Relaxed point defects in Bi2MgO4 (C2/m)

Each is one defect in a periodic cell, named by the atoms that it adds and removes. Nearby atoms may have rearranged, and its site needn't be the most stable one. Unless it was free, the lattice is the bulk crystal's, which may come from another functional.

Sc in place of one Mg atom (Bi16Mg7O32Sc, charge +1), loosely relaxed in r2SCAN:
56
Lattice="-4.5995 6.73 -4.8739 -4.5995 -6.73 -4.8739 -8.3747 0 4.7161" pbc="T T T"
O -11.343 -0.002 -7.519
Mg -13.386 0.001 -7.388
O -8.937 -1.687 -7.242
O -8.936 1.692 -7.244
O -7.127 -3.332 -5.88
Bi -9.298 0.004 -5.899
O -7.125 0.003 -5.901
O -7.127 3.339 -5.883
Bi -9.295 -3.362 -5.846
Bi -9.294 3.371 -5.848
Bi -6.398 -1.711 -4.067
Bi -12.901 -0.003 -4.102
Bi -6.397 1.706 -4.063
Bi -6.425 -5.056 -4.048
O -15.052 -0.005 -4.009
Bi -6.422 5.05 -4.048
O -8.585 -5.056 -3.947
O -8.567 -1.652 -3.916
O -8.567 1.646 -3.916
O -8.583 5.047 -3.946
O -6.751 -3.363 -2.656
O -13.238 -1.696 -2.7
O -13.239 1.691 -2.7
O -6.751 3.36 -2.653
Mg -15.274 -1.679 -2.597
O -6.697 -0.002 -2.642
Mg -15.274 1.68 -2.596
Mg -8.787 -3.407 -2.515
Sc -8.788 0.001 -2.515
Mg -8.787 3.407 -2.517
O -10.824 -3.36 -2.375
Mg -2.3 -1.681 -2.432
O -10.879 0.003 -2.387
Mg -2.302 1.679 -2.433
O -10.822 3.364 -2.375
O -4.334 -1.69 -2.33
O -4.338 1.696 -2.33
O -8.991 -5.044 -1.084
O -9.006 -1.645 -1.111
O -9.009 1.65 -1.113
O -8.99 5.056 -1.084
Bi -11.151 -5.051 -0.982
Bi -11.174 -1.703 -0.964
O -2.52 0.006 -1.019
Bi -11.18 1.712 -0.965
Bi -11.151 5.056 -0.981
Bi -4.67 0.002 -0.928
Bi -8.28 -3.37 0.816
Bi -8.279 3.36 0.818
O -10.447 -3.337 0.852
O -10.448 -0.006 0.872
Bi -8.276 -0.003 0.866
O -10.447 3.333 0.852
O -8.637 -1.691 2.213
O -8.639 1.686 2.214
O -6.229 0.002 2.489

Sc in place of one Mg atom (Bi16Mg7O32Sc, charge -1), loosely relaxed in r2SCAN:
56
Lattice="-4.5995 6.73 -4.8739 -4.5995 -6.73 -4.8739 -8.3747 0 4.7161" pbc="T T T"
O -11.372 0.068 -7.499
O -8.97 -1.749 -7.302
Mg -6.922 -1.705 -7.306
Mg -6.928 1.628 -7.306
O -8.963 1.702 -7.246
O -7.161 -0.071 -6.058
O -7.116 -3.389 -5.962
Bi -9.277 -0.009 -5.877
O -7.125 3.312 -5.872
Bi -9.24 -3.362 -5.819
Bi -9.28 3.324 -5.771
Bi -5.786 1.976 -4.188
O -15.055 0.006 -4.094
Bi -12.893 -0.02 -4.119
Bi -6.416 -4.98 -4.016
O -8.868 1.634 -3.994
Bi -6.37 5.068 -4.025
O -8.584 -4.98 -3.941
O -8.578 -1.605 -3.944
Bi -6.358 -1.464 -3.886
O -8.596 5.036 -3.95
O -13.271 -1.718 -2.767
O -6.755 -3.309 -2.655
O -13.249 1.651 -2.695
O -6.76 3.322 -2.724
Sc -8.79 0.139 -2.591
Mg -8.795 3.343 -2.598
Mg -8.787 -3.327 -2.525
O -10.835 -3.346 -2.415
Mg -2.304 -1.669 -2.428
O -10.893 -0.071 -2.419
O -4.343 1.668 -2.351
O -10.851 3.371 -2.387
O -4.316 -1.667 -2.325
O -6.815 -0.26 -2.191
O -9.007 -5.018 -1.104
O -9.078 -1.703 -1.058
O -9.006 1.692 -1.137
O -8.997 5.028 -1.111
Bi -11.166 -5.051 -1.034
Bi -11.226 -1.693 -0.998
O -2.515 0.022 -1.042
Bi -11.241 1.744 -0.988
Bi -11.179 5.055 -1.002
Bi -4.708 -0.043 -0.908
Bi -8.295 3.345 0.719
Bi -8.331 -3.381 0.77
Bi -8.302 -0.029 0.771
O -10.454 3.293 0.774
O -10.475 -3.385 0.885
O -10.464 -0.02 0.869
O -8.631 1.679 2.144
O -8.641 -1.687 2.174
Mg -4.184 0.01 2.339
Mg -10.662 1.638 2.288
O -6.216 0.013 2.445

Sc in place of one Mg atom (Bi16Mg7O32Sc, charge +1), relaxed in HSE06:
56
Lattice="-4.5995 6.73 -4.8739 -4.5995 -6.73 -4.8739 -8.3747 0 4.7161" pbc="T T T"
O -11.344 -0.002 -7.533
O -8.937 -1.687 -7.233
O -8.936 1.691 -7.233
Bi -9.285 -3.361 -5.854
O -7.138 -3.326 -5.875
Bi -9.288 0.004 -5.911
O -7.137 0.004 -5.903
O -7.138 3.334 -5.878
Bi -9.284 3.369 -5.854
Bi -6.422 -1.705 -4.059
Bi -12.905 -0.004 -4.089
Bi -6.418 1.697 -4.058
O -8.581 -5.057 -3.951
Bi -6.441 -5.055 -4.044
O -15.039 -0.005 -4.015
O -8.58 5.046 -3.952
Bi -6.44 5.048 -4.043
O -8.569 -1.644 -3.913
O -8.566 1.635 -3.914
O -6.753 -3.362 -2.67
O -13.236 -1.697 -2.712
O -13.236 1.693 -2.712
O -6.751 3.358 -2.668
Mg -15.272 -1.679 -2.6
O -6.71 -0.001 -2.648
Mg -15.271 1.68 -2.598
Mg -8.787 -6.729 -2.515
Mg -8.787 -3.407 -2.515
Sc -8.787 0.001 -2.515
Mg -8.786 3.408 -2.515
O -10.823 -3.357 -2.361
Mg -2.302 -1.681 -2.431
O -10.865 0.001 -2.382
Mg -2.303 1.679 -2.431
O -10.821 3.362 -2.359
O -4.337 -1.692 -2.317
O -4.339 1.698 -2.318
O -8.994 -5.044 -1.078
O -9.007 -1.634 -1.113
O -9.006 1.642 -1.115
O -8.994 5.058 -1.079
Bi -11.133 -5.047 -0.987
Bi -11.155 -1.697 -0.969
O -2.535 0.006 -1.015
Bi -11.154 1.704 -0.972
Bi -11.133 5.056 -0.987
Bi -4.669 0.004 -0.939
Bi -8.289 -3.369 0.823
O -10.436 -3.333 0.847
O -10.436 3.327 0.846
Bi -8.289 3.362 0.825
O -10.438 -0.006 0.874
Bi -8.288 -0.004 0.88
O -8.637 -1.691 2.203
O -8.638 1.687 2.203
O -6.23 0.003 2.503

Sc in place of one Mg atom (Bi16Mg7O32Sc, charge -1), loosely relaxed in HSE06:
56
Lattice="-4.5995 6.73 -4.8739 -4.5995 -6.73 -4.8739 -8.3747 0 4.7161" pbc="T T T"
O -11.375 0.066 -7.519
O -8.977 -1.749 -7.277
Mg -6.925 -1.707 -7.298
Mg -6.927 1.629 -7.305
O -8.965 1.697 -7.225
O -7.166 -0.071 -6.06
O -7.124 -3.391 -5.959
Bi -9.262 -0.003 -5.87
O -7.129 3.313 -5.868
Bi -9.228 -3.357 -5.822
Bi -9.258 3.312 -5.768
Bi -5.751 2.001 -4.187
O -15.047 0.004 -4.101
Bi -12.908 -0.02 -4.115
Bi -6.434 -4.98 -4.01
O -8.875 1.617 -3.998
O -8.588 5.033 -3.958
Bi -6.381 5.067 -4.02
O -8.579 -4.977 -3.943
O -8.568 -1.582 -3.934
Bi -6.372 -1.463 -3.862
O -13.27 -1.715 -2.787
O -6.762 3.32 -2.752
O -6.757 -3.309 -2.673
O -13.247 1.649 -2.72
Sc -8.785 0.145 -2.598
Mg -8.795 3.335 -2.611
Mg -8.789 -3.323 -2.527
O -10.84 -3.347 -2.399
Mg -2.311 -1.672 -2.423
O -10.875 -0.067 -2.406
Mg -2.292 1.637 -2.422
O -10.851 3.368 -2.369
O -4.327 -1.666 -2.308
O -4.354 1.67 -2.338
O -6.829 -0.257 -2.2
O -9.016 -5.012 -1.1
O -9.08 -1.695 -1.057
O -9.012 1.683 -1.142
O -9.003 5.027 -1.104
Bi -11.152 -5.047 -1.036
Bi -11.206 -1.69 -1.009
O -2.528 0.02 -1.042
Bi -11.214 1.736 -0.997
Bi -11.161 5.054 -1.005
Bi -4.693 -0.043 -0.917
Bi -8.31 3.342 0.728
Bi -8.348 -3.385 0.775
Bi -8.319 -0.033 0.784
O -10.447 3.292 0.769
O -10.472 -3.384 0.877
O -10.46 -0.021 0.862
O -8.633 1.676 2.126
O -8.646 -1.69 2.155
Mg -4.186 0.006 2.337
O -6.22 0.013 2.466

Sc in place of one Mg atom (Bi16Mg7O32Sc, atomic moments summing to 0.6 μB), loosely relaxed in HSE06:
56
Lattice="-4.5995 6.73 -4.8739 -4.5995 -6.73 -4.8739 -8.3747 0 4.7161" pbc="T T T"
O -11.348 -0.002 -7.526
O -8.933 -1.69 -7.236
O -8.932 1.694 -7.233
Bi -9.292 -3.361 -5.852
O -7.125 -3.329 -5.871
Bi -9.284 0.002 -5.902
O -7.115 0.004 -5.898
O -7.125 3.337 -5.875
Bi -9.286 3.368 -5.854
Bi -6.392 -1.712 -4.064
Bi -12.9 -0.005 -4.09
Bi -6.396 1.697 -4.059
O -8.586 -5.057 -3.954
Bi -6.432 -5.056 -4.044
O -15.052 -0.005 -4.016
O -8.588 5.043 -3.953
Bi -6.434 5.046 -4.038
O -8.572 -1.643 -3.921
O -8.575 1.635 -3.922
O -6.754 -3.37 -2.666
O -13.238 -1.693 -2.71
O -6.705 -0.004 -2.65
O -13.238 1.693 -2.71
O -6.755 3.364 -2.662
Mg -15.271 -1.678 -2.596
Mg -15.27 1.678 -2.594
Mg -8.786 -6.73 -2.515
Mg -8.787 -3.402 -2.517
Sc -8.787 0.001 -2.515
Mg -8.787 3.402 -2.512
O -10.819 -3.363 -2.368
Mg -2.303 -1.679 -2.435
O -10.87 0.004 -2.379
Mg -2.304 1.678 -2.435
O -10.82 3.37 -2.364
O -4.335 -1.693 -2.319
O -4.337 1.694 -2.32
O -8.985 -5.042 -1.077
O -9 -1.634 -1.106
O -9.002 1.641 -1.108
O -8.987 5.058 -1.075
Bi -11.139 -5.045 -0.992
Bi -11.178 -1.698 -0.969
O -2.522 0.006 -1.013
Bi -11.182 1.713 -0.968
Bi -11.141 5.058 -0.988
Bi -4.674 0.005 -0.938
Bi -8.288 -3.369 0.824
O -10.449 -3.336 0.845
O -10.45 3.33 0.841
Bi -8.283 3.361 0.824
O -10.461 -0.006 0.869
Bi -8.292 -0.002 0.872
O -8.641 -1.694 2.203
O -8.642 1.691 2.206
O -6.225 0.004 2.495
